Relaxed structures from a DFT study of interstitial W at the 30° Shockley partial in Si (Fd-3m)

They can include metastable forms and reference structures, such as a clean host or a free molecule. Learned potentials proposed many of the starting structures, and made any amorphous part.

The defect in the dipole's cell (Si576W), relaxed in r2SCAN:
577
Lattice="20.5541 -18.8822 0.9265 19.5229 18.8822 -0.7957 0 0 15.3992" pbc="T T T"
Si 11.994 9.031 -0.316
Si 27.566 9.823 -0.258
Si 25.378 6.675 -0.161
Si 25.36 9.023 -0.177
Si 14.235 9.809 -0.202
Si 14.262 12.175 -0.186
Si 16.55 3.533 -0.08
Si 23.224 3.536 -0.053
Si 16.5 5.889 -0.148
Si 23.169 5.888 -0.114
Si 18.725 6.669 -0.118
Si 18.708 9.025 -0.137
Si 20.931 9.809 -0.131
Si 20.941 12.165 -0.107
Si 16.503 12.955 -0.12
Si 23.16 12.952 -0.131
Si 16.563 15.315 -0.053
Si 23.197 15.308 -0.068
Si 21.018 2.744 -0.036
Si 18.805 16.108 -0.024
Si 12.381 -0.41 0.142
Si 18.915 -0.397 0.087
Si 14.552 0.39 0.071
Si 21.119 0.39 0.068
Si 27.63 0.426 0.101
Si 12.424 -2.778 0.268
Si 25.762 -2.766 0.263
Si 28.092 -6.653 0.408
Si 10.29 -6.035 0.437
Si 10.286 -3.727 0.438
Si 30.332 -3.446 0.437
Si 30.328 -5.835 0.51
Si 8.05 -6.726 0.559
Si 5.881 -2.771 0.671
Si 32.593 -2.712 0.806
Si 5.957 -0.39 0.846
Si 3.793 0.412 0.933
Si 39.554 -0.406 1.054
Si 37.362 0.4 1.093
Si 32.78 -0.353 1.176
Si 4.066 2.767 1.16
Si 6.334 3.533 1.243
Si 6.378 5.898 1.32
Si 33.149 3.632 1.422
Si 33.145 5.964 1.481
Si 8.627 6.651 1.52
Si 28.687 6.718 1.633
Si 28.685 9.058 1.643
Si 10.878 9.842 1.582
Si 9.189 -0.624 1.717
Si 10.951 2.695 1.683
Si 13.137 5.881 1.683
Si 15.36 9.028 1.736
Si 30.938 3.001 1.761
Si 13.174 3.517 1.766
Si 19.841 5.883 1.817
Si 26.485 5.911 1.766
Si 15.368 6.667 1.761
Si 22.057 6.668 1.811
Si 22.037 9.02 1.793
Si 17.591 9.81 1.784
Si 24.253 9.804 1.758
Si 17.611 12.169 1.807
Si 24.255 12.152 1.777
Si 19.84 12.954 1.827
Si 17.678 2.744 1.869
Si 24.318 2.754 1.891
Si 19.895 3.528 1.878
Si 26.501 3.566 1.867
Si 19.892 15.312 1.893
Si 22.118 16.109 1.88
Si 15.597 -0.4 2.045
Si 22.254 -0.4 1.996
Si 28.759 -0.405 1.981
Si 11.248 0.369 2.039
Si 17.801 0.392 2.009
Si 24.45 0.402 1.98
Si 17.968 -16.115 2.09
Si 20.193 -15.317 2.075
Si 20.24 -12.96 2.149
Si 20.179 -3.533 2.118
Si 15.727 -2.754 2.131
Si 22.397 -2.752 2.127
Si 22.471 -12.175 2.167
Si 15.831 -12.145 2.202
Si 15.827 -9.799 2.23
Si 22.489 -9.815 2.198
Si 18.043 -9.02 2.193
Si 24.722 -9.035 2.246
Si 18.019 -6.669 2.182
Si 24.713 -6.672 2.227
Si 13.572 -5.907 2.245
Si 20.236 -5.887 2.173
Si 13.529 -3.553 2.195
Si 26.917 -3.516 2.233
Si 30.856 0.675 2.197
Si 26.945 -5.883 2.307
Si 9.173 -2.883 2.329
Si 29.153 -2.711 2.307
Si 29.202 -9.848 2.405
Si 11.387 -9.067 2.353
Si 11.376 -6.728 2.373
Si 31.452 -6.658 2.466
Si 6.944 -5.954 2.502
Si 6.964 -3.616 2.546
Si 33.7 -5.9 2.65
Si 33.745 -3.533 2.716
Si 7.26 0.367 2.695
Si 36.011 -2.769 2.801
Si 2.725 -0.404 2.85
Si 0.537 0.402 2.893
Si 36.261 -0.408 2.996
Si 34.089 0.415 3.054
Si 7.479 2.708 3.151
Si 34.204 2.784 3.304
Si 32.03 6.719 3.429
Si 9.748 3.435 3.538
Si 9.753 5.827 3.479
Si 11.994 9.031 3.535
Si 29.777 3.731 3.634
Si 29.787 6.036 3.567
Si 11.989 6.65 3.581
Si 14.233 9.815 3.645
Si 27.579 9.816 3.596
Si 14.318 2.737 3.733
Si 16.495 5.883 3.704
Si 23.175 5.888 3.737
Si 18.721 6.666 3.734
Si 25.382 6.691 3.695
Si 18.708 9.024 3.712
Si 25.362 9.037 3.679
Si 20.931 9.81 3.72
Si 14.256 12.184 3.662
Si 20.948 12.167 3.741
Si 16.498 12.956 3.731
Si 23.17 12.954 3.718
Si 21.01 2.745 3.821
Si 27.644 2.775 3.758
Si 16.544 3.526 3.774
Si 23.211 3.534 3.808
Si 16.553 15.316 3.8
Si 23.219 15.311 3.777
Si 18.792 16.109 3.828
Si 18.948 -0.396 3.929
Si 25.533 -0.394 3.932
Si 21.147 0.392 3.917
Si 27.706 0.413 3.89
Si 21.28 -16.113 3.991
Si 16.892 -15.308 4.042
Si 23.521 -15.318 4.019
Si 19.057 -2.749 4.034
Si 12.228 -0.428 4.05
Si 14.441 0.387 3.954
Si 16.92 -12.952 4.109
Si 23.577 -12.959 4.095
Si 19.14 -12.168 4.084
Si 19.148 -9.811 4.115
Si 21.372 -9.029 4.12
Si 21.354 -6.673 4.107
Si 16.905 -5.891 4.108
Si 23.58 -5.894 4.137
Si 16.85 -3.539 4.057
Si 23.531 -3.537 4.073
Si 12.418 -2.774 4.126
Si 25.752 -2.741 4.118
Si 25.819 -12.184 4.162
Si 12.51 -9.832 4.249
Si 25.845 -9.816 4.185
Si 14.715 -9.027 4.167
Si 14.694 -6.678 4.159
Si 28.086 -9.037 4.303
Si 28.095 -6.658 4.258
Si 10.247 -5.915 4.296
Si 10.227 -3.554 4.302
Si 30.353 -3.457 4.297
Si 8.046 -6.721 4.411
Si 30.334 -5.844 4.357
Si 5.923 -2.792 4.514
Si 32.635 -2.737 4.641
Si 6.138 -0.429 4.634
Si 3.932 0.394 4.736
Si 30.915 0.618 4.734
Si 39.496 -0.404 4.927
Si 32.977 -0.399 4.953
Si 37.304 0.402 4.976
Si 4.085 2.758 5
Si 6.348 3.523 5.077
Si 6.386 5.891 5.161
Si 33.133 3.617 5.259
Si 33.14 5.953 5.329
Si 30.938 2.856 5.436
Si 8.632 6.649 5.366
Si 10.877 9.843 5.433
Si 10.923 2.682 5.548
Si 13.126 5.871 5.537
Si 28.69 6.736 5.523
Si 28.686 9.069 5.517
Si 13.159 3.503 5.62
Si 26.496 5.907 5.611
Si 15.361 6.661 5.61
Si 15.357 9.024 5.581
Si 22.036 9.02 5.643
Si 17.59 9.807 5.632
Si 24.25 9.806 5.613
Si 24.25 12.152 5.635
Si 28.994 -0.356 5.739
Si 17.679 2.746 5.72
Si 24.339 2.749 5.732
Si 19.892 3.53 5.734
Si 26.535 3.555 5.676
Si 19.843 5.884 5.667
Si 22.059 6.668 5.661
Si 17.613 12.166 5.652
Si 19.843 12.955 5.672
Si 19.899 15.312 5.734
Si 22.126 16.111 5.718
Si 17.828 0.394 5.836
Si 24.438 0.395 5.846
Si 17.96 -16.113 5.95
Si 20.187 -15.316 5.931
Si 15.632 -0.4 5.854
Si 22.244 -0.4 5.866
Si 20.238 -12.958 6.002
Si 15.828 -12.153 6.05
Si 22.467 -12.17 6.02
Si 22.489 -9.811 6.049
Si 18.04 -9.023 6.046
Si 18.016 -6.671 6.037
Si 20.233 -5.889 6.026
Si 13.536 -3.555 6.044
Si 20.178 -3.535 5.971
Si 15.733 -2.753 5.975
Si 22.394 -2.752 5.979
Si 11.09 0.349 5.989
Si 15.825 -9.805 6.082
Si 24.723 -9.03 6.098
Si 24.718 -6.667 6.077
Si 13.578 -5.907 6.089
Si 26.924 -3.508 6.075
Si 29.163 -2.692 6.147
Si 11.389 -9.067 6.18
Si 11.381 -6.73 6.176
Si 26.953 -5.876 6.153
Si 29.203 -9.85 6.255
Si 31.449 -6.658 6.322
Si 9.146 -2.874 6.308
Si 6.939 -5.962 6.362
Si 6.947 -3.623 6.428
Si 33.698 -5.903 6.507
Si 33.745 -3.538 6.579
Si 2.784 -0.401 6.643
Si 7.094 0.397 6.649
Si 36.006 -2.767 6.66
Si 0.592 0.403 6.696
Si 36.186 -0.403 6.886
Si 33.989 0.421 6.947
Si 9.143 -0.621 6.962
Si 7.45 2.727 7.021
Si 34.166 2.78 7.161
Si 9.746 5.833 7.334
Si 32.03 6.715 7.279
Si 9.733 3.445 7.395
Si 29.847 3.558 7.431
Si 29.827 5.913 7.397
Si 11.985 6.652 7.433
Si 11.993 9.032 7.385
Si 25.383 6.674 7.542
Si 25.363 9.023 7.526
Si 14.236 9.808 7.494
Si 27.571 9.817 7.455
Si 14.265 12.173 7.508
Si 14.329 2.737 7.58
Si 27.659 2.77 7.589
Si 16.547 3.534 7.623
Si 16.498 5.89 7.552
Si 23.173 5.884 7.588
Si 18.723 6.671 7.583
Si 18.706 9.027 7.563
Si 20.929 9.811 7.57
Si 20.939 12.168 7.593
Si 16.506 12.953 7.577
Si 23.158 12.956 7.57
Si 16.569 15.311 7.644
Si 23.195 15.311 7.632
Si 25.628 -0.391 7.743
Si 27.835 0.424 7.666
Si 21.02 2.742 7.668
Si 23.228 3.532 7.652
Si 18.81 16.109 7.673
Si 21.29 -16.113 7.836
Si 12.378 -0.411 7.843
Si 18.922 -0.396 7.792
Si 14.549 0.39 7.772
Si 21.129 0.388 7.778
Si 16.866 -15.316 7.895
Si 23.53 -15.32 7.86
Si 23.582 -12.961 7.939
Si 19.133 -12.172 7.936
Si 16.844 -3.536 7.909
Si 23.538 -3.532 7.921
Si 19.053 -2.749 7.885
Si 16.911 -12.959 7.962
Si 25.825 -12.189 8.007
Si 19.148 -9.814 7.966
Si 25.847 -9.82 8.033
Si 14.709 -9.033 8.018
Si 21.372 -9.029 7.971
Si 14.685 -6.683 8.012
Si 21.358 -6.672 7.957
Si 16.896 -5.89 7.961
Si 23.585 -5.89 7.986
Si 12.424 -2.779 7.969
Si 25.763 -2.741 7.963
Si 12.496 -9.821 8.1
Si 28.092 -6.655 8.108
Si 10.29 -6.036 8.14
Si 10.286 -3.727 8.139
Si 28.086 -9.036 8.152
Si 30.328 -5.832 8.208
Si 30.337 -3.441 8.153
Si 8.051 -6.731 8.265
Si 5.879 -2.769 8.37
Si 32.619 -2.734 8.5
Si 5.952 -0.388 8.544
Si 3.788 0.413 8.632
Si 39.573 -0.406 8.742
Si 37.389 0.399 8.777
Si 32.888 -0.394 8.863
Si 4.066 2.768 8.86
Si 6.334 3.534 8.942
Si 6.378 5.899 9.02
Si 33.117 3.598 9.138
Si 33.136 5.938 9.182
Si 8.627 6.652 9.221
Si 28.713 6.686 9.342
Si 10.877 9.847 9.283
Si 9.186 -0.623 9.417
Si 10.95 2.696 9.383
Si 30.908 2.88 9.395
Si 13.136 5.881 9.384
Si 15.358 9.032 9.436
Si 28.696 9.034 9.351
Si 13.172 3.518 9.466
Si 26.555 3.546 9.521
Si 19.841 5.883 9.516
Si 26.506 5.896 9.454
Si 15.367 6.67 9.461
Si 22.057 6.669 9.508
Si 22.036 9.022 9.491
Si 17.59 9.812 9.484
Si 24.252 9.806 9.456
Si 17.609 12.171 9.508
Si 24.254 12.154 9.476
Si 19.838 12.957 9.527
Si 17.68 2.745 9.569
Si 24.358 2.746 9.576
Si 19.897 3.529 9.579
Si 19.891 15.314 9.594
Si 22.116 16.111 9.581
Si 15.595 -0.4 9.744
Si 22.293 -0.396 9.695
Si 28.838 -0.365 9.664
Si 11.246 0.37 9.739
Si 17.799 0.392 9.707
Si 24.505 0.393 9.67
Si 30.948 0.581 9.746
Si 17.96 -16.116 9.794
Si 20.187 -15.317 9.776
Si 20.24 -12.96 9.85
Si 20.184 -3.533 9.818
Si 15.726 -2.754 9.831
Si 22.403 -2.749 9.827
Si 15.822 -12.159 9.904
Si 22.47 -12.175 9.868
Si 15.823 -9.81 9.931
Si 22.489 -9.815 9.899
Si 18.039 -9.025 9.894
Si 24.722 -9.035 9.947
Si 18.019 -6.672 9.882
Si 24.714 -6.672 9.927
Si 13.572 -5.908 9.946
Si 20.237 -5.888 9.874
Si 13.529 -3.554 9.895
Si 26.914 -3.517 9.928
Si 26.946 -5.881 10.006
Si 9.171 -2.882 10.029
Si 29.138 -2.692 10.013
Si 29.202 -9.846 10.106
Si 11.389 -9.071 10.055
Si 11.377 -6.731 10.075
Si 31.452 -6.651 10.169
Si 6.942 -5.95 10.201
Si 6.962 -3.613 10.246
Si 33.708 -5.913 10.348
Si 33.761 -3.555 10.412
Si 7.256 0.368 10.395
Si 36.025 -2.773 10.499
Si 2.721 -0.402 10.553
Si 0.531 0.403 10.597
Si 36.329 -0.419 10.688
Si 34.171 0.375 10.732
Si 7.478 2.709 10.851
Si 34.177 2.747 11.024
Si 32.026 6.7 11.13
Si 9.748 3.436 11.239
Si 9.753 5.828 11.18
Si 11.993 9.033 11.235
Si 29.806 5.954 11.273
Si 11.988 6.652 11.281
Si 14.232 9.815 11.349
Si 27.579 9.819 11.285
Si 14.318 2.737 11.432
Si 27.658 2.764 11.447
Si 29.824 3.627 11.376
Si 16.494 5.885 11.403
Si 23.179 5.889 11.429
Si 18.72 6.668 11.432
Si 25.388 6.683 11.379
Si 18.706 9.025 11.412
Si 25.366 9.031 11.369
Si 20.93 9.811 11.418
Si 14.255 12.184 11.369
Si 20.946 12.168 11.441
Si 16.497 12.956 11.434
Si 23.168 12.954 11.417
Si 21.029 2.745 11.513
Si 16.544 3.527 11.472
Si 23.238 3.536 11.492
Si 16.553 15.315 11.504
Si 23.217 15.312 11.477
Si 18.792 16.109 11.531
Si 18.95 -0.396 11.621
Si 25.592 -0.386 11.636
Si 21.151 0.391 11.6
Si 27.786 0.415 11.632
Si 21.279 -16.112 11.69
Si 16.865 -15.321 11.746
Si 23.52 -15.317 11.718
Si 19.057 -2.75 11.731
Si 12.227 -0.427 11.748
Si 14.44 0.387 11.652
Si 16.915 -12.965 11.81
Si 23.578 -12.958 11.795
Si 19.134 -12.173 11.784
Si 19.146 -9.816 11.815
Si 21.37 -9.03 11.82
Si 21.356 -6.673 11.807
Si 16.903 -5.894 11.808
Si 23.583 -5.891 11.837
Si 16.85 -3.541 11.756
Si 23.537 -3.533 11.773
Si 12.417 -2.774 11.825
Si 25.759 -2.735 11.818
Si 25.82 -12.182 11.862
Si 12.509 -9.847 11.949
Si 25.847 -9.814 11.886
Si 14.712 -9.036 11.867
Si 14.694 -6.685 11.858
Si 28.087 -9.031 12.003
Si 28.1 -6.649 11.958
Si 10.246 -5.913 11.994
Si 10.227 -3.553 12.001
Si 30.345 -3.425 12.009
Si 8.046 -6.719 12.107
Si 30.335 -5.82 12.057
Si 31.06 0.471 12.112
Si 5.92 -2.789 12.214
Si 32.654 -2.759 12.333
Si 6.134 -0.427 12.335
Si 3.927 0.395 12.439
Si 33.088 -0.446 12.626
Si 39.498 -0.404 12.641
Si 37.305 0.398 12.692
Si 4.085 2.759 12.7
Si 6.347 3.523 12.776
Si 6.386 5.892 12.861
Si 33.044 3.538 12.984
Si 33.119 5.892 13.021
Si 8.632 6.65 13.066
Si 10.876 9.846 13.132
Si 30.892 2.555 13.187
Si 10.923 2.682 13.247
Si 13.127 5.871 13.236
Si 28.678 6.739 13.178
Si 28.685 9.073 13.203
Si 13.159 3.503 13.319
Si 26.489 5.907 13.303
Si 15.361 6.662 13.311
Si 15.357 9.025 13.284
Si 22.037 9.019 13.34
Si 17.59 9.807 13.333
Si 24.252 9.801 13.305
Si 24.251 12.149 13.331
Si 29.255 -0.257 13.423
Si 17.684 2.746 13.414
Si 24.353 2.764 13.43
Si 19.9 3.53 13.424
Si 26.556 3.561 13.36
Si 19.844 5.884 13.363
Si 22.06 6.667 13.354
Si 17.612 12.167 13.355
Si 19.842 12.954 13.373
Si 19.898 15.312 13.436
Si 22.125 16.111 13.421
Si 15.633 -0.4 13.55
Si 17.828 0.394 13.529
Si 24.42 0.41 13.502
Si 17.958 -16.115 13.646
Si 20.185 -15.316 13.629
Si 22.233 -0.4 13.551
Si 20.238 -12.958 13.701
Si 15.807 -12.184 13.749
Si 22.468 -12.168 13.719
Si 22.492 -9.808 13.748
Si 18.031 -9.035 13.745
Si 18.011 -6.679 13.735
Si 20.23 -5.893 13.725
Si 13.536 -3.555 13.742
Si 20.176 -3.537 13.669
Si 15.733 -2.753 13.672
Si 22.393 -2.753 13.674
Si 11.092 0.349 13.689
Si 15.814 -9.827 13.78
Si 24.726 -9.024 13.798
Si 24.727 -6.658 13.776
Si 13.578 -5.908 13.786
Si 26.946 -3.483 13.771
Si 11.389 -9.067 13.873
Si 11.381 -6.73 13.873
Si 26.963 -5.857 13.854
Si 29.173 -2.619 13.861
Si 29.203 -9.848 13.954
Si 31.446 -6.653 14.019
Si 9.146 -2.873 14.007
Si 6.938 -5.958 14.057
Si 6.946 -3.621 14.125
Si 33.694 -5.902 14.217
Si 33.739 -3.535 14.29
Si 2.78 -0.402 14.35
Si 7.096 0.396 14.348
Si 35.999 -2.767 14.363
Si 0.587 0.401 14.409
Si 36.161 -0.402 14.603
Si 9.145 -0.62 14.661
Si 33.956 0.428 14.666
Si 7.45 2.727 14.72
Si 34.173 2.782 14.855
Si 9.746 5.833 15.033
Si 32.051 6.72 14.964
Si 9.734 3.444 15.094
Si 29.823 5.996 15.069
Si 11.985 6.652 15.131
Si 14.331 2.737 15.278
Si 27.576 2.814 15.346
Si 29.746 3.689 15.269
Si 25.5 -0.426 15.431
W 29.802 1.304 15.352
Si 21.291 -16.113 15.534
Si 16.871 -15.316 15.593
Si 23.531 -15.32 15.559
Si 23.583 -12.96 15.638
Si 19.132 -12.172 15.634
Si 16.843 -3.536 15.607
Si 23.529 -3.538 15.619
Si 19.051 -2.75 15.583
Si 16.911 -12.96 15.66
Si 25.825 -12.189 15.706
Si 19.147 -9.816 15.664
Si 25.848 -9.819 15.732
Si 14.71 -9.032 15.714
Si 21.371 -9.031 15.67
Si 14.685 -6.682 15.709
Si 21.355 -6.674 15.655
Si 16.895 -5.891 15.659
Si 23.582 -5.894 15.684
Si 12.495 -9.814 15.795
Si 28.085 -9.035 15.851
